Relaxed structures: Al0.25Ga0.75As/GaAs0.8125Sb0.1875 on GaAs(001)

Each layer is strained to the substrate's lattice, and an alloy is one quasirandom cell.

A superlattice of the two layers (Al7As44Ga41Sb4), relaxed in r2SCAN:
96
Lattice="7.9917 0 0 0 7.9917 0 0 0 34.4141" pbc="T T T"
Al 0 0.006 0.688
Ga 3.996 0.086 0.738
Ga 3.995 3.908 0.737
Ga 7.99 3.993 0.684
As 1.982 0.018 2.13
As 6.006 0.019 2.13
As 1.984 3.979 2.131
As 6.004 3.978 2.131
Al 2.002 5.995 3.525
Ga 5.987 5.994 3.533
Al 1.98 1.998 3.56
Ga 6.009 1.998 3.568
As 0.002 5.994 4.946
As 0.002 1.998 4.989
As 3.992 2 4.959
As 3.993 5.993 4.952
Ga 3.999 3.999 6.375
Ga 7.989 4.007 6.383
Ga 3.998 7.99 6.375
Ga 7.988 7.981 6.384
As 1.999 -0.001 7.796
As 2.001 3.997 7.794
As 5.992 3.999 7.797
As 5.992 7.988 7.798
Al 1.997 2 9.21
Ga 5.993 1.999 9.213
Ga 1.999 5.992 9.21
Ga 5.993 5.992 9.214
As 0.001 1.995 10.63
As 3.994 1.998 10.627
As 0 5.997 10.63
As 3.996 5.994 10.626
Al 0.001 0 12.048
Ga 3.999 3.999 12.043
Ga 7.991 3.997 12.044
Ga 4 7.988 12.045
As 2.002 4 13.463
As 5.992 4.001 13.464
As 2 7.987 13.462
As 5.994 7.985 13.464
Al 2.011 1.997 14.865
Ga 5.984 1.997 14.872
Al 2 5.994 14.883
Ga 5.994 5.993 14.895
As 0.004 1.998 16.259
As 3.995 1.999 16.301
As 0.005 5.993 16.31
As 3.994 5.993 16.309
Ga 4 0.002 17.723
Ga 7.989 0.027 17.699
Ga 3.999 3.994 17.725
Ga 7.989 3.968 17.699
As 1.987 0.022 19.127
As 6.006 0.022 19.131
As 1.987 3.973 19.128
As 6.006 3.974 19.131
Ga 1.923 5.994 20.499
Ga 6.071 5.994 20.501
Ga 2.006 1.998 20.59
Ga 5.987 1.998 20.591
As 0 1.998 21.992
As 3.996 1.998 22.047
As 0.001 5.994 21.982
Sb 3.996 5.993 22.034
Ga 0 0.002 23.404
Ga 0 3.994 23.404
Ga 3.996 0.083 23.559
Ga 3.996 3.912 23.559
As 1.943 0.014 24.898
As 6.049 0.014 24.898
As 1.943 3.982 24.898
As 6.049 3.982 24.898
Ga 1.893 1.998 26.325
Ga 6.099 1.998 26.325
Ga 1.91 5.994 26.309
Ga 6.082 5.994 26.309
As 0 1.997 27.829
Sb 3.996 1.998 27.842
As 0 5.994 27.827
Sb 3.996 5.994 27.845
Ga 0 0.014 29.256
Ga 0 3.981 29.255
Ga 3.995 0.001 29.465
Ga 3.995 3.995 29.463
As 1.936 0.017 30.775
As 6.055 0.017 30.773
As 1.937 3.979 30.773
As 6.053 3.978 30.771
Ga 6.108 5.992 32.15
Ga 1.965 2 32.231
Ga 6.024 2 32.23
Ga 1.883 5.992 32.152
As 3.995 1.998 33.637
Sb 3.997 5.993 33.631
As 7.989 1.997 33.685
As 7.99 5.998 33.683
